Relaxed structures: amorphous Al55Ta34Si11 oxide

A learned potential made each cell by melting and quenching, and DFT then relaxed it at 0 K.

A cell of the glass, with its volume free (Al20O68Si4Ta12), relaxed in r2SCAN+rVV10:
104
Lattice="10.79 0 0 0 10.79 0 0 0 10.79" pbc="T T T"
O 6.943 5.554 0.058
O 5.841 9.152 0.052
O 3.518 3.287 0.202
O 8.146 7.87 0.166
O 7.534 1.996 0.333
O 9.366 4.288 0.261
Al 6.354 7.416 0.292
O 10.641 8.93 0.547
Al 10.473 10.713 0.516
O 4.902 0.716 0.874
Ta 1.047 7.461 0.925
Ta 7.756 4.084 1.127
Al 2.33 4.225 1.299
O 5.768 3.59 1.35
O 0.967 0.607 1.48
Al 9.003 8.578 1.619
O 9.078 10.529 1.608
O 3.666 5.261 1.849
Al 7.998 1.121 1.889
O 1.163 5.712 1.855
O 5.753 6.991 1.871
O 2.238 8.313 2.005
O 10.177 7.264 2.242
O 2.181 2.987 2.55
Ta 5.352 5.183 2.54
Al 5.131 0.221 2.595
O 8.445 2.684 2.569
O 7.407 5.113 2.62
O 4.896 9.236 2.771
O 6.936 0.206 2.914
O 7.736 8.472 2.85
Ta 1.548 1.361 3.088
Si 0.142 6.09 3.192
Al 3.226 9.038 3.201
O 3.12 0.014 3.285
Al 6.063 8.01 3.327
O 5.052 1.759 3.437
O 10.086 4.799 3.47
O 10.71 1.914 3.7
Al 9.581 3.216 3.842
Al 7.829 9.843 4.044
O 5.163 6.624 4.145
O 5.156 4.12 4.174
O 0.986 6.796 4.333
O 9.548 9.581 4.452
O 1.109 10.72 4.797
O 6.374 8.95 4.872
O 2.995 8.741 4.955
O 2.903 1.747 5.113
Ta 4.861 2.268 5.167
O 9.077 2.902 5.491
Si 10.655 9.933 5.546
O 7.624 0.083 5.558
Ta 2.959 10.669 5.621
Ta 5.009 5.477 5.71
Al 1.882 7.381 5.743
O 4.843 0.244 5.824
O 6.84 5.367 5.943
O 3.062 5.989 5.916
O 0.926 4.14 5.995
O 6.489 2.294 6.168
O 9.48 5.776 6.172
O 4.147 3.757 6.296
O 0.646 8.695 6.332
Ta 8.26 1.669 6.54
O 10.03 0.119 6.75
Al 2.505 4.394 6.71
Ta 6.606 9.577 6.713
Al 7.997 6.321 6.797
Si 10.673 4.991 6.878
O 7.554 8.04 6.869
O 0.872 6.335 7.289
O 2.511 0.1 7.393
O 5.125 6.206 7.56
O 2.731 7.966 7.704
O 7.856 10.483 8.008
O 5.189 9.236 8.086
O 8.403 2.274 8.275
O 2.494 4.004 8.349
O 10.284 4.326 8.279
Al 9.684 10.091 8.342
Al 4.356 7.606 8.366
Ta 0.943 7.791 8.509
O 9.707 8.288 8.487
O 7.808 6.13 8.565
O 0.736 9.794 8.831
Si 1.995 0.08 8.943
Al 6.158 5.553 9.135
O 3.892 1.584 9.335
O 5.806 3.824 9.277
O 6.185 0.94 9.382
Al 7.947 1.141 9.519
O 1.331 1.407 9.511
Al 2.37 2.869 9.62
Al 8.911 7.107 9.567
O 5.174 6.946 9.808
O 3.046 9.987 9.847
O 9.475 0.264 9.861
Al 10.644 4.616 9.928
O 10.568 6.47 9.959
Ta 4.895 10.447 9.992
O 2.019 7.44 10.087
Ta 5.187 2.542 10.464
O 1.247 3.933 10.688

A cell of the glass, with its volume free (Al18O65Si4Ta12), relaxed in r2SCAN+rVV10:
99
Lattice="10.8213 0 0 0 10.8213 0 0 0 10.8213" pbc="T T T"
O 3.911 0.543 0.223
O 5.48 5.158 0.223
Al 5.844 6.919 0.297
Ta 3.123 2.168 0.439
Al 8.887 6.615 0.377
O 6.977 2.736 0.53
O 7.45 7.593 0.541
O 9.707 9.384 0.605
O 1.899 3.813 1.033
Ta 7.733 9.857 1.019
O 9.602 2.902 1.094
O 0.993 8.011 1.145
Ta 4.352 9.576 1.18
O 4.848 7.757 1.435
O 8.149 0.717 1.55
O 1.498 1.362 1.502
Al 5.588 3.973 1.538
Al 0.487 2.846 1.583
Al 2.722 5.312 1.555
O 4.387 2.694 1.675
O 9.796 6.447 1.897
Al 8.058 2.484 2.038
Ta 10.427 8.503 2.293
O 6.158 9.913 2.255
O 7.055 4.044 2.507
O 4.237 5.085 2.471
O 3.206 10.093 2.562
O 1.564 5.897 2.715
O 8.441 8.957 2.723
Al 1.768 0.189 2.798
O 0.423 9.929 3.059
O 0.349 3.496 3.249
Ta 10.721 5.57 3.455
Al 6.9 9.322 3.741
O 8.215 2.329 3.832
O 1.533 1.324 4.09
O 8.997 4.931 4.177
Al 4.633 5.159 4.164
O 10.458 7.395 4.202
Al 7.246 4.208 4.264
O 5.411 3.546 4.5
O 6.282 5.846 4.483
O 5.648 8.369 4.484
O 7.321 10.66 4.733
Ta 1.019 2.8 5.039
Ta 8.529 1.094 5.274
O 0.561 4.868 5.266
O 3.509 5.789 5.325
Si 6.377 7.241 5.333
O 7.942 7.813 5.281
O 10.016 10.81 5.447
O 3.956 0.891 5.535
Al 4.441 2.557 5.526
O 2.823 3.35 5.467
O 10.058 2.704 5.866
Al 9.458 4.431 5.861
O 7.704 4.028 6.025
Ta 9.622 7.617 6.153
O 0.393 8.65 6.444
O 1.38 1.28 6.561
Al 0.469 10.425 6.558
Si 2.964 0.53 6.724
Ta 2.421 5.121 6.726
O 2.272 9.907 6.694
O 9.546 5.93 6.814
O 7.778 1.497 6.902
O 5.919 7.004 6.855
O 5.217 2.788 7.1
Al 6.956 3.011 7.203
O 1.468 6.578 7.25
O 1.21 3.613 7.473
Al 1.938 8.277 7.483
O 9.067 8.607 7.728
O 3.624 8.036 7.796
O 3.664 5.072 8.076
Si 5.16 7.816 8.051
O 3.391 1.043 8.162
O 6.009 9.218 8.187
O 10.791 0.039 8.275
Ta 0.54 2.045 8.379
Al 4.734 2.033 8.65
O 7.104 3.673 8.773
O 6.102 1.003 8.982
O 9.699 2.61 9.023
O 1.088 8.514 9.136
Si 6.535 10.32 9.228
Ta 9.966 9.073 9.33
O 5.281 6.893 9.408
Al 4.217 5.243 9.728
O 8.145 10.131 9.696
O 4.071 3.216 9.834
O 1.501 2.082 9.875
O 9.783 7.344 9.897
Ta 8.29 3.355 10.152
O 8.556 5.078 10.573
Al 2.031 7.766 10.55
O 3.26 8.95 10.631
O 2.846 6.11 10.733
O 6.021 9.85 10.719

A cell of the glass, with its volume free (Al19O64Si4Ta11), relaxed in r2SCAN+rVV10:
98
Lattice="10.6875 0 0 0 10.6875 0 0 0 10.6875" pbc="T T T"
O 2.505 0.449 0.079
Al 0.047 3.795 0.189
Al 3.093 4.743 0.151
O 10.459 7.766 0.248
Ta 6.383 8.955 0.22
O 7.941 10.296 0.35
O 1.849 3.485 0.582
O 5 7.581 0.581
O 6.557 5.397 0.713
O 9.979 2.402 0.821
O 9.83 5.214 0.768
Ta 0.844 0.008 1.052
O 4.895 0.65 1.107
O 6.07 3.026 1.156
Si 5.35 6.249 1.41
Al 8.147 5.144 1.474
Al 10.134 6.765 1.616
O 4.026 5.261 1.68
O 1.538 9.124 1.724
O 9.859 0.23 2.143
Si 1.928 2.822 2.143
O 6.84 9.003 2.095
Al 8.224 10.214 2.183
O 1.428 1.341 2.306
Al 9.151 2.064 2.327
O 8.489 6.722 2.278
Ta 5.619 1.754 2.419
O 7.526 1.191 2.474
O 3.519 2.806 2.475
O 8.407 3.841 2.579
O 0.725 6.739 2.821
O 1.087 3.928 2.934
O 5.79 6.647 2.931
Al 1.686 8.222 3.205
Al 4.045 4.252 3.338
Al 7.44 7.801 3.374
O 8.702 9.11 3.61
O 5.432 3.365 3.916
O 3.173 7.68 3.86
Al 1.104 5.349 3.952
O 5.539 0.721 4.089
O 9.604 2.343 4.06
Al 4.805 7.442 4.183
Al 8.894 3.964 4.277
O 0.926 9.358 4.345
O 2.911 5.029 4.434
O 5.833 8.795 4.424
O 10.173 5.077 4.849
Al 9.921 9.309 4.838
O 7.511 6.821 4.856
Si 5.291 10.184 5.101
O 7.433 4.241 5.168
O 1.414 1.288 5.261
Al 10.478 1.684 5.417
O 1.271 6.547 5.355
O 3.732 10.069 5.415
Al 2.021 10.398 5.428
Al 6.059 3.088 5.62
O 4.906 6.325 5.59
O 9.425 0.122 5.74
O 9.726 7.949 5.927
Ta 2.969 6.189 6.235
Ta 6.818 5.847 6.265
O 7.307 2.056 6.409
O 4.614 2.264 6.377
O 6.36 10.273 6.388
Ta 10.298 6.325 6.514
O 9.935 2.694 6.711
Ta 7.934 0.424 6.946
O 1.467 9.633 6.907
O 5.848 4.318 7.079
O 8.775 5.161 7.133
O 3.354 7.779 7.194
O 3.154 4.678 7.266
O 7.028 7.159 7.549
O 1.179 6.228 7.672
Ta 4.229 3.188 7.921
Si 2.623 9.108 7.859
Ta 8.977 3.446 8.171
O 8.408 9.68 8.326
O 3.617 10.265 8.335
O 9.785 7.155 8.406
Al 8.207 7.925 8.542
O 8.542 1.433 8.605
O 2.998 2.085 8.769
O 10.46 3.887 9.146
O 1.928 8.525 9.237
O 5.429 2.191 9.279
O 7.596 3.881 9.405
Ta 0.778 7.121 9.501
Al 8.953 0.08 9.699
O 5.572 10.064 9.687
Ta 4.073 0.714 9.799
O 4.448 4.441 9.779
O 7.535 7.767 10.13
O 10.593 10.537 10.118
Al 6.059 3.709 10.243
O 1.866 5.874 10.361

A cell of the glass, with its volume free (Al18O65Si4Ta12), relaxed in r2SCAN+rVV10:
99
Lattice="10.7234 0 0 0 10.7234 0 0 0 10.7234" pbc="T T T"
O 4.614 4.627 0.013
O 6.432 10.262 0.104
Al 7.652 5.089 0.439
Si 10.607 9.122 0.382
O 3.708 9.993 0.39
O 9.543 4.915 0.467
O 10.563 7.461 0.493
O 1.784 5.743 0.611
O 8.656 1.318 0.747
Al 8.069 10.399 0.676
Ta 3.58 5.37 1.305
Ta 4.789 0.666 1.378
Al 7.48 2.633 1.355
O 7.924 6.686 1.366
Al 4.087 8.486 1.394
O 0.778 2.015 1.676
O 2.694 3.739 1.711
O 10.546 10.061 1.662
Al 9.686 6.365 1.79
O 4.995 6.906 1.847
O 7.025 4.404 1.942
Al 9.88 1.641 2.039
O 6.196 1.663 2.008
O 3.323 1.338 2.336
O 8.05 9.713 2.306
Si 2.105 2.435 2.441
O 2.623 8.124 2.361
O 5.119 9.704 2.41
Al 6.605 6.753 2.531
O 8.801 2.918 2.586
O 10.197 7.656 2.96
O 4.343 4.774 3.1
Al 8.059 4.272 3.443
O 9.493 5.356 3.389
Al 6.625 9.759 3.383
O 9.686 0.746 3.522
Ta 9.852 9.437 3.465
O 1.578 5.963 3.738
O 6.747 8.053 3.743
O 1.825 2.611 4.048
O 6.772 5.714 4.016
Ta 1.832 7.83 4.042
O 0.878 9.488 4.217
O 6.647 0.486 4.368
O 6.936 3.356 4.592
Ta 5.291 4.423 4.589
Al 0.088 5.574 4.618
O 8.968 9.707 5.131
Al 9.193 0.742 5.189
Al 6.414 7.157 5.24
O 3.244 8.19 5.195
Si 0.941 2.683 5.389
O 0.065 4.018 5.435
O 4.659 2.886 5.481
O 0.105 1.277 5.701
O 0.305 7.049 5.651
Ta 6.133 1.614 5.786
O 4.956 5.965 5.751
O 5.799 8.634 5.996
O 8.107 1.582 6.246
O 5.029 0.303 6.388
O 7.443 6.415 6.432
O 2.548 10.318 6.549
Ta 4.169 9.187 6.687
O 1.795 2.477 6.786
O 2.875 5.117 7.125
Si 4.227 5.938 7.285
Al 0.043 7.541 7.334
Ta 1.116 0.447 7.393
O 0.335 9.41 7.615
O 4.022 7.492 7.674
O 9.095 8.244 7.838
O 6.412 2.364 7.88
Al 2.279 3.712 7.946
Al 8.24 1.662 8.035
O 9.764 5.965 7.992
O 9.941 0.83 8.124
O 5.34 5.101 8.187
Ta 7.81 6.874 8.159
Al 9.343 9.903 8.412
O 7.656 10.678 8.433
O 1.305 7.025 8.525
O 8.959 3.163 8.645
O 4.589 9.954 8.573
O 3.691 3.024 8.657
O 6.653 8.106 8.892
O 2.045 0.758 8.968
O 0.926 4.057 9.006
Al 6.278 9.798 9.143
Ta 5.393 3.418 9.212
Ta 9.903 4.569 9.274
O 7.782 5.534 9.485
Al 3.564 0.237 9.622
O 9.281 9.594 10.243
O 4.645 1.522 10.34
Ta 1.775 7.318 10.262
O 1.282 9.198 10.317
O 6.936 3.342 10.492
O 3.602 7.404 10.655

A cell of the glass, with its volume free (Al19O64Si4Ta11), relaxed in r2SCAN+rVV10:
98
Lattice="10.7554 0 0 0 10.7554 0 0 0 10.7554" pbc="T T T"
Ta 0.367 1.716 0.045
O 0.796 7.474 0.25
O 6.612 2.055 0.344
O 6.155 8.143 0.269
Si 6.522 0.451 0.431
O 0.449 10.519 0.38
O 9.624 2.768 0.477
Ta 9.366 4.672 0.708
O 1.819 2.485 0.785
Ta 5.838 3.774 0.785
O 7.828 10.438 0.905
O 2.278 5.172 1.337
O 9.586 8.517 1.272
Si 3.865 10.119 1.296
O 5.451 5.655 1.363
O 5.311 0.072 1.478
O 4.348 3.162 1.627
O 7.678 4.151 1.742
Al 2.67 3.54 1.91
Ta 5.57 7.409 1.856
O 10.215 5.743 2.006
Al 0.116 7.526 2.014
O 3.985 8.585 2.032
Al 8.251 9.248 2.105
Al 1.035 10.532 2.146
O 2.801 10.729 2.38
O 1.276 8.832 2.516
O 0.186 1.18 2.661
O 7.224 7.905 2.741
O 7.821 1.877 3.289
O 1.973 3.242 3.46
Al 2.781 9.004 3.628
O 8.582 10.052 3.578
Ta 7.682 3.739 3.731
O 10.44 7.35 3.727
Al 0.355 2.505 3.805
O 9.912 3.818 3.759
O 5.313 6.983 3.825
O 5.939 4.029 3.899
Al 10.034 5.617 4.01
O 8.23 5.685 4.122
Si 8.045 0.613 4.263
O 2.608 7.257 4.327
Al 7.049 6.947 4.572
O 4.21 9.551 4.58
O 3.815 1.722 4.897
Al 0.83 7.667 5.005
O 1.606 9.405 5.045
O 6.634 0.416 5.068
Al 2.625 2.984 5.203
O 3.372 4.61 5.203
Ta 4.076 6.256 5.165
O 9.152 1.104 5.353
Ta 4.801 0.297 5.462
O 0.934 2.34 5.47
O 0.382 5.936 5.555
O 7.813 3.546 5.756
O 7.91 7.884 5.787
O 5.987 5.958 5.865
O 10.649 8.428 6.444
Al 6.427 4.403 6.523
Al 1.025 9.814 6.648
Si 9.247 0.719 6.925
O 3.696 6.938 6.874
O 0.13 0.505 7.103
O 2.547 2.911 7.162
O 5.149 3.457 7.155
O 8.356 10.175 7.2
O 4.474 0.158 7.258
Al 0.822 2.412 7.285
Al 8.782 3.533 7.257
Al 0.204 5.678 7.298
Ta 8.912 8.351 7.321
O 10.503 3.943 7.359
O 9.441 6.422 7.829
O 8.82 1.929 7.866
O 7.538 4.614 7.944
O 2.07 9.376 7.987
O 1.445 6.507 8.286
Ta 3.012 7.807 8.386
O 7.333 7.686 8.541
Ta 3.921 3.246 8.555
O 4.687 8.779 8.609
Al 8.003 6.06 8.786
O 9.793 8.899 9.014
Al 4.34 10.649 9.039
O 0.709 1.999 9.051
O 3.982 1.617 9.35
O 2.671 4.401 9.431
Al 6.242 8.744 9.414
O 6.11 10.539 9.696
O 5.292 4.115 9.813
O 3.273 7.028 10.077
O 0.025 4.942 10.21
O 8.151 5.642 10.445
Ta 1.787 5.786 10.41
Al 10.518 8.9 10.55
O 3.44 10.077 10.517
